Relaxed structures from a DFT study of O on C's site at the Si core of the basal 30° Shockley partial in SiC (P63mc)

They can include metastable forms and reference structures, such as a clean host or a free molecule. Learned potentials proposed many of the starting structures, and made any amorphous part.

The defect in the dipole's cell (C447OSi448, charge +2), relaxed in r2SCAN:
896
Lattice="19.1785 -20.1684 -0.681 18.2296 20.1684 0.7312 0 0 12.3107" pbc="T T T"
Si 11.867 0.264 0.044
Si 20.812 -2.197 0.126
C 15.394 -0.33 0.083
C 17.27 -17.958 0.194
Si 20.837 -17.333 0.198
C 20.898 -5.354 0.24
Si 19.101 -4.73 0.227
C 19.054 -2.834 0.153
C 24.482 -2.816 0.152
Si 15.488 -2.219 0.19
C 15.552 -15.436 0.285
C 20.888 -15.442 0.251
Si 19.115 -14.809 0.261
C 19.141 -12.913 0.292
C 24.502 -12.926 0.318
Si 15.586 -12.288 0.324
Si 20.926 -12.291 0.294
C 15.593 -10.405 0.324
C 20.933 -10.397 0.304
Si 17.369 -9.773 0.302
Si 22.713 -9.766 0.328
C 17.362 -7.88 0.284
C 22.708 -7.859 0.321
Si 15.581 -7.262 0.297
Si 20.915 -7.248 0.285
C 15.563 -5.376 0.269
Si 13.78 -4.756 0.309
Si 24.472 -4.714 0.281
C 13.742 -2.863 0.273
Si 10.249 -2.319 0.336
Si 26.235 -2.156 0.269
C 13.806 -12.905 0.361
C 10.258 -10.392 0.424
C 26.289 -10.403 0.392
Si 12.037 -9.774 0.373
C 12.034 -7.893 0.354
Si 10.253 -7.285 0.415
Si 26.288 -7.239 0.412
C 10.25 -5.414 0.42
C 26.288 -5.305 0.389
Si 28.074 -9.78 0.461
C 28.071 -7.861 0.491
Si 8.479 -4.785 0.495
C 8.486 -2.907 0.535
C 31.685 -5.359 0.613
Si 29.923 -4.721 0.581
Si 8.667 0.247 0.592
C 3.22 -2.845 0.669
C 29.977 -2.821 0.659
Si 4.999 -2.222 0.652
Si 31.793 -2.192 0.72
C 5.073 -0.327 0.75
C 31.886 -0.301 0.846
Si 3.326 0.312 0.78
Si 35.426 0.322 0.843
Si 30.156 0.343 0.927
C 3.425 2.203 0.876
Si 7.051 2.786 0.94
C 8.848 2.115 0.99
C 30.202 2.234 1.022
Si 33.744 2.847 0.963
C 7.09 4.685 0.999
Si 5.304 5.336 0.967
Si 7.112 7.855 1.046
Si 28.484 2.974 1.134
Si 10.698 5.294 1.124
Si 32.02 5.375 1.066
C 10.691 7.211 1.128
C 28.491 4.823 1.155
Si 26.711 5.422 1.23
C 26.709 7.295 1.225
Si 12.474 7.848 1.209
Si 28.489 7.906 1.167
C 12.467 9.752 1.222
Si 24.927 10.4 1.224
C 24.929 12.28 1.221
C 25.009 2.231 1.29
C 12.497 4.683 1.259
C 23.187 4.747 1.312
Si 16.076 5.349 1.325
Si 21.404 5.372 1.335
C 16.053 7.245 1.284
C 21.386 7.262 1.305
Si 17.829 7.875 1.303
Si 23.154 7.898 1.279
C 17.819 9.764 1.293
C 23.15 9.775 1.263
Si 14.253 10.384 1.266
Si 19.598 10.399 1.292
C 14.258 12.287 1.289
C 19.605 12.291 1.3
Si 12.483 12.911 1.261
Si 17.831 12.913 1.312
Si 23.16 12.909 1.269
C 17.854 14.803 1.344
C 23.174 14.791 1.301
Si 16.087 15.436 1.348
Si 21.412 15.431 1.339
Si 25.083 0.334 1.411
C 14.34 2.189 1.419
C 19.706 2.215 1.417
Si 12.523 2.784 1.352
Si 17.914 2.838 1.42
Si 23.225 2.862 1.355
C 17.866 4.726 1.354
C 16.134 17.332 1.41
Si 17.928 17.964 1.423
C 23.352 -0.307 1.501
Si 19.8 0.323 1.522
C 18.003 19.859 1.499
C 18.058 -0.322 1.566
Si 14.449 0.298 1.596
C 19.931 -17.959 1.724
Si 18.17 -17.328 1.742
C 16.394 -2.847 1.728
C 21.744 -2.826 1.679
Si 18.146 -2.21 1.679
Si 23.51 -2.185 1.675
C 12.662 -0.352 1.692
C 18.216 -15.44 1.795
Si 16.448 -14.805 1.824
Si 21.793 -14.816 1.8
C 21.819 -12.916 1.831
Si 18.252 -12.291 1.835
C 18.261 -10.402 1.84
Si 20.038 -9.77 1.84
C 14.695 -7.882 1.845
C 20.032 -7.872 1.825
Si 18.246 -7.255 1.815
C 18.226 -5.366 1.777
C 23.587 -5.336 1.82
Si 16.439 -4.74 1.79
Si 21.78 -4.723 1.772
C 27.221 -2.728 1.837
Si 12.826 -2.234 1.805
C 16.471 -12.914 1.854
Si 12.925 -12.274 1.91
Si 23.606 -12.297 1.854
C 12.928 -10.399 1.904
C 23.61 -10.396 1.873
Si 14.703 -9.772 1.865
Si 25.393 -9.769 1.923
C 25.389 -7.85 1.934
Si 12.913 -7.266 1.881
Si 23.596 -7.238 1.867
C 12.895 -5.38 1.865
Si 11.113 -4.758 1.942
Si 27.205 -4.671 1.939
C 11.067 -2.832 1.95
Si 9.365 -9.773 1.971
C 9.363 -7.899 1.96
Si 7.59 -7.275 2.02
C 7.598 -5.401 2.044
Si 28.973 -7.238 2.051
C 28.983 -5.324 2.073
Si 5.839 -4.75 2.106
Si 7.665 -2.259 2.117
Si 32.596 -4.729 2.178
C 5.876 -2.856 2.165
Si 2.35 -2.209 2.22
Si 29.073 -2.156 2.184
C 7.826 -0.367 2.196
C 32.646 -2.83 2.252
Si 34.447 -2.201 2.281
C 2.42 -0.314 2.297
Si 0.67 0.319 2.321
Si 6.026 0.286 2.279
Si 27.637 0.553 2.345
C 34.525 -0.307 2.372
Si 32.773 0.333 2.412
C 6.125 2.175 2.447
Si 4.345 2.819 2.433
C 29.274 -0.295 2.461
C 32.847 2.219 2.498
C 4.395 4.713 2.491
Si 9.78 2.725 2.62
Si 31.098 2.863 2.566
C 9.791 4.646 2.628
C 31.125 4.747 2.61
Si 8.001 5.306 2.562
C 8.008 7.222 2.59
C 27.622 2.366 2.696
Si 29.372 5.421 2.687
C 29.377 7.294 2.697
Si 9.794 7.843 2.658
C 9.789 9.753 2.688
Si 25.854 2.919 2.805
C 25.827 4.787 2.784
Si 13.395 5.327 2.8
Si 24.054 5.4 2.834
C 13.376 7.23 2.763
C 18.722 7.254 2.848
C 24.044 7.281 2.815
Si 15.155 7.863 2.812
Si 20.494 7.885 2.842
Si 25.818 7.906 2.77
C 15.146 9.757 2.81
C 20.487 9.77 2.828
C 25.816 9.777 2.754
Si 11.573 10.384 2.753
Si 16.928 10.392 2.831
Si 22.263 10.403 2.807
C 11.573 12.296 2.782
C 16.934 12.289 2.846
C 22.268 12.29 2.81
Si 15.159 12.91 2.838
Si 20.497 12.915 2.84
C 11.607 2.135 2.895
C 22.359 2.227 2.912
Si 15.237 2.824 2.946
Si 20.574 2.85 2.94
C 15.191 4.713 2.865
C 20.528 4.735 2.885
Si 18.744 5.362 2.885
C 15.184 14.804 2.872
C 20.518 14.801 2.873
Si 18.753 15.435 2.893
C 26.055 -0.255 2.971
Si 22.441 0.337 3.023
C 17.037 2.206 2.968
C 18.795 17.329 2.952
C 15.402 -0.335 3.126
C 20.7 -0.312 3.076
Si 17.144 0.311 3.08
C 19.053 -2.834 3.229
Si 20.811 -2.198 3.198
C 17.271 -17.957 3.272
Si 20.838 -17.333 3.275
C 20.888 -15.442 3.329
Si 19.115 -14.809 3.339
C 15.564 -5.377 3.343
C 20.898 -5.354 3.318
Si 19.101 -4.73 3.304
C 13.742 -2.868 3.33
C 24.453 -2.79 3.251
Si 15.488 -2.223 3.253
Si 26.232 -2.115 3.286
Si 11.79 0.254 3.293
C 15.553 -15.435 3.363
C 13.806 -12.905 3.439
C 19.141 -12.914 3.369
C 24.5 -12.923 3.395
Si 15.586 -12.288 3.4
Si 20.926 -12.292 3.371
C 15.593 -10.404 3.399
C 20.933 -10.398 3.382
Si 12.037 -9.774 3.449
Si 17.369 -9.773 3.379
Si 22.713 -9.767 3.406
C 12.034 -7.893 3.431
C 17.363 -7.88 3.359
C 22.707 -7.862 3.4
Si 15.582 -7.262 3.374
Si 20.916 -7.248 3.363
Si 13.781 -4.758 3.382
Si 24.479 -4.696 3.359
C 10.257 -10.39 3.502
C 26.289 -10.403 3.471
Si 28.073 -9.776 3.538
Si 10.253 -7.286 3.483
Si 26.288 -7.222 3.484
C 10.248 -5.417 3.49
C 26.285 -5.302 3.454
C 28.069 -7.858 3.567
Si 8.476 -4.791 3.584
Si 29.905 -4.707 3.649
C 8.474 -2.917 3.646
Si 10.228 -2.317 3.597
C 31.677 -5.353 3.689
C 3.22 -2.844 3.741
C 29.942 -2.808 3.721
Si 5.001 -2.222 3.722
Si 31.762 -2.186 3.793
C 5.082 -0.327 3.794
Si 3.33 0.312 3.837
Si 8.593 0.262 3.841
C 31.862 -0.294 3.939
Si 35.429 0.323 3.922
Si 30.112 0.358 4.01
C 3.428 2.202 3.951
Si 7.036 2.801 4.025
Si 33.744 2.848 4.041
Si 5.3 5.341 4.046
C 8.812 2.138 4.087
C 30.205 2.24 4.108
C 7.082 4.696 4.079
Si 32.021 5.376 4.144
Si 7.111 7.856 4.124
C 10.218 -0.507 4.159
Si 28.479 2.935 4.218
C 28.486 4.804 4.236
Si 10.7 5.294 4.199
C 10.691 7.211 4.205
Si 28.488 7.909 4.244
C 12.503 4.688 4.33
Si 26.713 5.421 4.306
C 26.71 7.295 4.301
Si 12.474 7.848 4.287
C 12.466 9.751 4.3
C 23.15 9.777 4.34
Si 14.252 10.386 4.344
Si 24.927 10.402 4.301
C 24.93 12.282 4.298
Si 12.479 12.916 4.337
Si 23.16 12.91 4.344
C 24.996 2.267 4.369
Si 12.536 2.794 4.424
Si 23.219 2.875 4.428
C 17.864 4.725 4.431
C 23.181 4.756 4.388
Si 16.074 5.348 4.403
Si 21.401 5.377 4.412
C 16.052 7.244 4.362
C 21.384 7.266 4.383
Si 17.828 7.876 4.381
Si 23.153 7.9 4.355
C 17.819 9.764 4.371
Si 19.598 10.399 4.369
C 14.256 12.289 4.366
C 19.605 12.291 4.379
Si 17.831 12.913 4.39
C 17.855 14.803 4.423
C 23.175 14.792 4.374
Si 16.088 15.436 4.427
Si 21.412 15.431 4.415
Si 25.098 0.386 4.463
C 14.357 2.191 4.491
C 19.703 2.216 4.494
Si 17.911 2.837 4.497
C 16.137 17.332 4.491
Si 17.929 17.964 4.503
C 18.039 -0.321 4.645
C 23.357 -0.286 4.565
Si 19.788 0.323 4.597
C 18.005 19.859 4.58
Si 23.485 -2.167 4.733
C 12.847 -0.367 4.748
Si 14.535 0.297 4.658
C 19.934 -17.96 4.801
Si 18.17 -17.329 4.82
Si 21.779 -4.719 4.848
C 16.382 -2.843 4.805
C 21.728 -2.82 4.758
Si 18.136 -2.209 4.754
C 18.216 -15.44 4.873
Si 16.448 -14.805 4.902
Si 21.79 -14.812 4.878
C 16.471 -12.913 4.932
C 21.818 -12.913 4.909
Si 18.252 -12.29 4.913
Si 23.606 -12.296 4.933
C 18.26 -10.402 4.918
Si 14.708 -9.777 4.943
Si 20.038 -9.77 4.917
C 14.706 -7.894 4.923
C 20.031 -7.872 4.903
Si 18.244 -7.254 4.893
Si 23.597 -7.235 4.942
C 12.928 -5.419 4.942
C 18.223 -5.365 4.854
C 23.584 -5.333 4.895
Si 16.433 -4.738 4.867
C 27.205 -2.734 4.9
Si 12.872 -2.262 4.879
Si 12.925 -12.273 4.988
C 12.929 -10.397 4.982
C 23.611 -10.394 4.952
Si 9.366 -9.769 5.05
Si 25.394 -9.764 5
C 9.366 -7.891 5.038
C 25.39 -7.845 5.011
Si 12.93 -7.286 4.959
Si 11.153 -4.838 5.016
Si 27.194 -4.667 5
C 11.168 -3.009 5.019
Si 7.589 -7.277 5.099
Si 28.97 -7.233 5.124
C 7.59 -5.405 5.125
C 28.975 -5.322 5.147
Si 5.829 -4.756 5.184
C 5.843 -2.87 5.245
Si 7.602 -2.252 5.199
Si 29.033 -2.144 5.243
Si 32.59 -4.726 5.251
C 32.636 -2.829 5.322
Si 2.357 -2.209 5.298
C 7.614 -0.358 5.296
Si 34.439 -2.201 5.355
C 2.438 -0.313 5.373
C 34.528 -0.307 5.447
Si 0.678 0.318 5.398
Si 5.929 0.303 5.37
C 29.164 -0.262 5.517
Si 32.78 0.334 5.477
C 6.101 2.189 5.527
Si 4.334 2.831 5.513
C 32.849 2.22 5.575
Si 31.101 2.868 5.638
C 4.388 4.721 5.569
Si 8.003 5.308 5.64
Si 9.799 2.738 5.688
C 9.797 4.653 5.705
C 31.126 4.751 5.688
C 8.008 7.223 5.668
Si 9.794 7.844 5.736
C 27.59 2.379 5.766
Si 29.373 5.426 5.756
C 13.374 7.228 5.842
C 29.377 7.297 5.772
Si 25.818 7.908 5.847
C 9.788 9.755 5.765
C 25.817 9.779 5.832
Si 11.572 10.387 5.83
C 10.244 -0.516 5.899
Si 25.837 2.947 5.875
C 15.189 4.712 5.946
C 25.821 4.805 5.864
Si 13.393 5.324 5.881
Si 24.048 5.408 5.911
C 18.721 7.256 5.926
C 24.042 7.287 5.892
Si 15.154 7.863 5.89
Si 20.493 7.887 5.92
C 15.145 9.758 5.888
C 20.487 9.771 5.906
Si 16.927 10.392 5.908
Si 22.263 10.404 5.885
C 11.571 12.299 5.859
C 16.933 12.29 5.924
C 22.269 12.292 5.888
Si 15.157 12.912 5.915
Si 20.498 12.915 5.918
C 15.18 14.806 5.949
C 25.94 -0.265 6.013
C 11.638 2.154 5.954
C 22.355 2.236 5.989
Si 15.233 2.823 6.027
Si 20.57 2.854 6.017
C 20.526 4.738 5.963
Si 18.743 5.363 5.962
C 20.519 14.802 5.951
Si 18.754 15.436 5.971
C 18.798 17.331 6.031
C 20.698 -0.31 6.149
Si 22.434 0.35 6.083
Si 27.593 0.565 6.114
C 17.036 2.206 6.05
C 15.395 -0.331 6.238
Si 11.868 0.264 6.2
Si 17.141 0.312 6.178
C 19.044 -2.835 6.305
C 24.415 -2.794 6.322
Si 15.489 -2.219 6.344
Si 20.795 -2.195 6.267
Si 26.165 -2.106 6.277
C 17.27 -17.958 6.351
Si 20.837 -17.332 6.354
C 15.552 -15.436 6.441
C 20.888 -15.441 6.407
Si 19.115 -14.809 6.417
C 19.142 -12.913 6.447
Si 20.926 -12.291 6.449
C 17.363 -7.879 6.439
Si 20.916 -7.247 6.44
C 15.563 -5.376 6.424
C 20.898 -5.353 6.395
Si 19.099 -4.73 6.381
Si 24.469 -4.7 6.433
C 13.742 -2.863 6.429
C 13.805 -12.905 6.517
C 24.502 -12.925 6.473
Si 15.585 -12.288 6.479
C 15.593 -10.404 6.479
C 20.933 -10.397 6.46
C 26.288 -10.399 6.549
Si 12.037 -9.774 6.529
Si 17.369 -9.773 6.457
Si 22.713 -9.765 6.483
C 12.034 -7.893 6.51
C 22.708 -7.858 6.478
Si 15.581 -7.261 6.452
C 26.281 -5.291 6.535
Si 13.78 -4.756 6.465
Si 10.249 -2.319 6.492
C 10.258 -10.391 6.579
Si 28.072 -9.773 6.614
C 28.068 -7.854 6.644
Si 10.253 -7.285 6.571
Si 26.288 -7.215 6.559
C 10.25 -5.414 6.575
Si 8.479 -4.785 6.65
Si 29.901 -4.701 6.714
C 8.487 -2.907 6.691
Si 8.667 0.247 6.748
C 31.672 -5.351 6.765
C 3.22 -2.845 6.825
C 29.93 -2.8 6.789
Si 4.999 -2.222 6.808
Si 31.756 -2.189 6.86
C 5.073 -0.327 6.906
Si 3.326 0.312 6.936
C 31.878 -0.297 6.999
Si 35.425 0.322 6.998
C 3.425 2.203 7.032
Si 30.149 0.351 7.064
C 8.848 2.115 7.146
Si 7.051 2.786 7.096
Si 33.743 2.847 7.119
Si 5.304 5.337 7.123
C 30.199 2.242 7.179
C 7.09 4.686 7.154
Si 32.019 5.375 7.223
Si 7.112 7.858 7.202
Si 28.482 2.983 7.285
C 28.49 4.83 7.311
Si 10.698 5.294 7.28
C 10.691 7.212 7.284
Si 28.488 7.908 7.323
C 24.988 2.279 7.444
C 12.498 4.683 7.414
Si 26.709 5.427 7.385
C 16.053 7.246 7.44
C 26.708 7.299 7.381
Si 12.474 7.849 7.365
Si 23.153 7.901 7.434
C 12.466 9.753 7.377
C 17.819 9.765 7.449
C 23.15 9.777 7.418
Si 14.251 10.387 7.421
Si 19.598 10.399 7.447
Si 24.927 10.401 7.38
C 14.254 12.29 7.444
C 24.929 12.28 7.377
Si 12.477 12.918 7.412
Si 23.16 12.909 7.424
Si 25.032 0.411 7.52
Si 12.523 2.784 7.508
Si 23.209 2.884 7.509
C 17.865 4.726 7.509
C 23.178 4.761 7.467
Si 16.076 5.349 7.481
Si 21.398 5.38 7.49
C 21.383 7.267 7.461
Si 17.828 7.876 7.459
C 19.604 12.292 7.456
Si 17.83 12.914 7.467
C 17.853 14.804 7.5
C 23.175 14.791 7.457
Si 16.084 15.437 7.503
Si 21.412 15.431 7.495
C 14.341 2.189 7.574
C 19.706 2.217 7.573
Si 17.914 2.839 7.575
C 16.129 17.333 7.568
Si 17.925 17.964 7.58
C 18.057 -0.322 7.723
C 23.326 -0.283 7.652
Si 19.797 0.325 7.678
C 18.002 19.859 7.656
C 21.704 -2.823 7.835
Si 18.143 -2.209 7.835
Si 23.431 -2.159 7.78
C 12.663 -0.352 7.847
Si 14.45 0.298 7.752
C 19.931 -17.959 7.879
Si 18.169 -17.328 7.897
C 18.226 -5.365 7.933
Si 16.438 -4.74 7.945
Si 21.772 -4.722 7.928
C 16.393 -2.847 7.884
C 18.216 -15.439 7.95
Si 16.448 -14.805 7.979
Si 21.794 -14.815 7.955
C 16.471 -12.913 8.009
C 21.82 -12.914 7.986
Si 18.252 -12.29 7.99
Si 23.608 -12.295 8.009
C 18.261 -10.401 7.995
C 23.613 -10.391 8.029
Si 14.703 -9.771 8.021
Si 20.038 -9.769 7.995
C 14.695 -7.881 8
C 20.032 -7.871 7.981
Si 12.913 -7.266 8.037
Si 18.245 -7.254 7.971
Si 23.595 -7.233 8.022
C 12.895 -5.38 8.02
C 23.585 -5.329 7.978
C 27.216 -2.726 7.999
Si 12.827 -2.234 7.96
Si 12.925 -12.274 8.066
C 12.928 -10.399 8.06
Si 9.365 -9.773 8.127
Si 25.396 -9.76 8.08
C 9.363 -7.899 8.115
C 25.393 -7.831 8.094
Si 11.113 -4.758 8.097
Si 27.197 -4.663 8.077
C 11.067 -2.832 8.105
Si 7.59 -7.275 8.176
Si 28.97 -7.232 8.198
C 7.598 -5.401 8.2
C 28.974 -5.314 8.223
Si 5.839 -4.75 8.261
Si 32.584 -4.726 8.326
C 5.876 -2.856 8.32
Si 7.665 -2.259 8.273
Si 29.055 -2.14 8.324
C 32.619 -2.827 8.402
Si 2.35 -2.209 8.375
Si 34.434 -2.2 8.434
C 7.826 -0.367 8.351
Si 6.026 0.286 8.434
C 2.42 -0.314 8.452
C 34.52 -0.307 8.527
Si 0.67 0.319 8.476
Si 27.64 0.57 8.464
C 29.264 -0.288 8.612
Si 32.768 0.332 8.561
C 6.126 2.175 8.602
Si 4.345 2.819 8.588
C 4.395 4.714 8.646
C 32.844 2.217 8.654
Si 31.095 2.862 8.72
Si 8.001 5.307 8.718
C 8.008 7.223 8.745
C 27.615 2.371 8.847
Si 9.78 2.725 8.775
C 9.791 4.646 8.783
C 31.123 4.746 8.768
Si 29.371 5.421 8.843
Si 9.794 7.845 8.813
C 9.788 9.757 8.842
C 25.825 4.793 8.943
C 13.376 7.23 8.918
C 29.377 7.295 8.854
Si 25.817 7.907 8.927
C 25.816 9.777 8.911
Si 11.572 10.387 8.907
C 11.57 12.301 8.937
Si 25.976 -1.982 9.044
Si 25.848 2.929 8.964
C 15.191 4.713 9.021
C 20.527 4.737 9.042
Si 13.395 5.327 8.955
Si 18.743 5.363 9.041
Si 24.051 5.403 8.991
C 18.721 7.255 9.004
C 24.043 7.283 8.97
Si 15.155 7.864 8.967
Si 20.493 7.887 8.998
C 15.145 9.759 8.965
C 20.487 9.771 8.984
Si 16.927 10.393 8.986
Si 22.263 10.404 8.963
C 16.932 12.291 9.001
C 22.268 12.29 8.966
Si 15.156 12.913 8.992
Si 20.497 12.915 8.996
C 15.177 14.808 9.027
C 20.517 14.801 9.028
Si 18.752 15.435 9.048
C 26.017 -0.189 9.077
C 11.607 2.135 9.05
C 17.038 2.206 9.124
C 22.357 2.235 9.071
Si 15.237 2.824 9.101
Si 20.57 2.853 9.098
C 18.795 17.329 9.107
C 20.697 -0.309 9.237
Si 17.145 0.312 9.237
Si 22.432 0.348 9.184
C 15.403 -0.335 9.282
C 17.27 -17.957 9.427
Si 20.838 -17.333 9.43
C 19.048 -2.834 9.39
C 24.396 -2.785 9.385
Si 15.489 -2.222 9.41
Si 20.801 -2.194 9.363
Si 11.79 0.254 9.449
C 15.553 -15.435 9.518
C 20.889 -15.441 9.484
Si 19.115 -14.809 9.494
C 19.142 -12.913 9.524
Si 20.926 -12.291 9.526
C 20.933 -10.397 9.537
Si 17.369 -9.773 9.534
C 17.363 -7.88 9.515
Si 15.581 -7.262 9.53
Si 20.914 -7.247 9.519
C 15.564 -5.376 9.499
C 20.896 -5.352 9.475
Si 13.781 -4.758 9.537
Si 19.098 -4.73 9.461
Si 24.472 -4.698 9.513
C 13.743 -2.868 9.486
C 13.806 -12.906 9.594
C 24.5 -12.922 9.551
Si 15.586 -12.288 9.555
C 15.593 -10.405 9.554
C 26.29 -10.401 9.625
Si 12.037 -9.774 9.605
Si 22.713 -9.766 9.561
C 12.034 -7.893 9.587
C 22.706 -7.86 9.555
Si 10.253 -7.286 9.639
Si 26.292 -7.217 9.648
C 10.248 -5.416 9.646
C 26.301 -5.244 9.637
C 10.257 -10.39 9.657
Si 28.073 -9.776 9.692
C 28.071 -7.851 9.723
Si 8.476 -4.791 9.739
C 31.67 -5.35 9.844
Si 29.899 -4.716 9.793
C 8.474 -2.917 9.801
Si 10.228 -2.317 9.752
C 3.22 -2.844 9.896
C 29.893 -2.813 9.89
Si 5.001 -2.221 9.877
C 5.082 -0.327 9.949
Si 31.759 -2.184 9.952
Si 3.33 0.312 9.992
Si 8.593 0.262 9.997
C 31.856 -0.296 10.094
Si 35.427 0.322 10.076
C 3.428 2.202 10.106
Si 30.106 0.353 10.158
C 8.812 2.138 10.242
Si 7.036 2.801 10.18
Si 33.743 2.848 10.195
C 7.082 4.696 10.234
Si 5.3 5.342 10.201
C 10.218 -0.507 10.314
C 30.2 2.232 10.266
Si 32.02 5.375 10.3
Si 7.112 7.856 10.278
Si 28.475 2.93 10.374
C 28.485 4.799 10.392
Si 10.7 5.294 10.354
C 10.691 7.212 10.359
Si 12.475 7.848 10.442
Si 28.488 7.909 10.401
C 25.002 2.254 10.531
C 12.503 4.688 10.485
C 23.184 4.752 10.545
Si 26.713 5.418 10.464
C 16.052 7.244 10.517
C 21.385 7.264 10.538
C 26.71 7.293 10.458
Si 17.828 7.876 10.537
Si 23.154 7.899 10.512
C 12.466 9.753 10.454
C 17.819 9.765 10.526
C 23.15 9.776 10.496
Si 14.252 10.386 10.498
Si 19.598 10.399 10.525
Si 24.927 10.401 10.457
C 14.254 12.29 10.521
C 19.604 12.292 10.534
C 24.93 12.281 10.453
Si 12.478 12.916 10.489
Si 17.83 12.914 10.545
Si 23.16 12.91 10.5
C 23.175 14.792 10.53
Si 25.099 0.372 10.636
C 14.357 2.191 10.646
Si 12.536 2.795 10.579
Si 23.221 2.87 10.59
C 17.864 4.725 10.588
Si 16.074 5.348 10.559
Si 21.403 5.375 10.568
C 17.853 14.804 10.578
Si 16.086 15.436 10.58
Si 21.412 15.431 10.57
C 16.132 17.332 10.642
C 23.364 -0.287 10.726
C 19.704 2.216 10.652
Si 17.911 2.837 10.654
Si 17.927 17.964 10.656
C 18.003 19.859 10.734
C 18.041 -0.32 10.804
Si 14.534 0.297 10.814
Si 19.79 0.324 10.76
C 21.739 -2.819 10.918
Si 18.138 -2.208 10.915
Si 23.491 -2.158 10.912
C 12.847 -0.367 10.904
C 19.934 -17.96 10.956
Si 18.171 -17.329 10.975
C 18.216 -15.44 11.028
Si 21.79 -14.812 11.034
Si 18.243 -7.254 11.049
C 18.223 -5.364 11.011
C 23.586 -5.33 11.049
Si 16.433 -4.738 11.024
Si 21.777 -4.718 11.006
C 16.383 -2.843 10.963
Si 12.872 -2.261 11.034
Si 16.448 -14.805 11.057
C 16.471 -12.913 11.087
C 21.818 -12.913 11.064
Si 12.925 -12.274 11.143
Si 18.252 -12.29 11.068
Si 23.606 -12.297 11.088
C 12.929 -10.398 11.137
C 18.26 -10.402 11.073
C 23.611 -10.394 11.107
Si 14.707 -9.777 11.098
Si 20.037 -9.77 11.073
C 14.706 -7.894 11.078
C 20.03 -7.872 11.058
Si 12.93 -7.286 11.114
Si 23.594 -7.237 11.097
C 12.928 -5.419 11.098
Si 9.366 -9.77 11.205
Si 25.394 -9.767 11.155
C 9.365 -7.891 11.194
C 25.39 -7.843 11.167
Si 11.153 -4.838 11.172
Si 27.225 -4.758 11.209
C 11.168 -3.009 11.174
Si 7.589 -7.277 11.255
Si 28.977 -7.252 11.283
C 7.59 -5.405 11.28
C 28.989 -5.325 11.311
Si 5.829 -4.756 11.339
Si 32.592 -4.729 11.405
C 5.843 -2.87 11.4
O 27.374 -2.883 11.377
Si 7.602 -2.252 11.355
C 32.638 -2.831 11.475
Si 2.357 -2.209 11.452
Si 29.151 -2.161 11.469
Si 34.445 -2.201 11.507
C 7.614 -0.358 11.451
C 2.438 -0.313 11.528
Si 5.929 0.303 11.526
C 34.528 -0.307 11.601
Si 0.678 0.318 11.553
Si 32.781 0.334 11.632
C 29.159 -0.298 11.676
C 6.101 2.189 11.683
C 32.848 2.219 11.73
Si 4.334 2.831 11.668
C 4.388 4.721 11.724
Si 9.799 2.738 11.843
Si 31.1 2.864 11.794
C 31.126 4.747 11.843
Si 8.003 5.307 11.794
C 8.009 7.223 11.822
C 27.596 2.359 11.922
C 9.797 4.653 11.86
Si 29.373 5.422 11.912
C 29.378 7.294 11.927
Si 9.794 7.843 11.89
C 9.789 9.755 11.92
Si 25.843 2.929 12.039
C 25.824 4.792 12.022
Si 13.393 5.324 12.036
C 13.375 7.228 11.997
C 24.044 7.282 12.048
Si 15.155 7.863 12.045
Si 25.818 7.907 12.003
C 15.145 9.757 12.042
C 25.817 9.778 11.987
Si 11.574 10.383 11.985
Si 22.263 10.404 12.04
C 11.575 12.297 12.016
C 22.269 12.291 12.043
C 10.244 -0.516 12.054
C 25.991 -0.346 12.146
C 11.638 2.154 12.11
C 22.361 2.227 12.148
C 15.189 4.712 12.102
C 20.53 4.735 12.119
Si 18.745 5.362 12.118
Si 24.052 5.402 12.069
C 18.722 7.254 12.081
Si 20.494 7.885 12.076
C 20.487 9.77 12.061
Si 16.928 10.392 12.063
C 16.933 12.289 12.079
Si 15.158 12.911 12.07
Si 20.498 12.915 12.073
C 15.181 14.805 12.104
C 20.519 14.802 12.106
Si 18.754 15.436 12.126
C 17.035 2.206 12.206
Si 15.233 2.823 12.182
Si 20.574 2.85 12.175
C 18.799 17.331 12.184
C 20.708 -0.312 12.309
Si 17.141 0.312 12.335
Si 22.449 0.34 12.256
Si 27.602 0.55 12.293
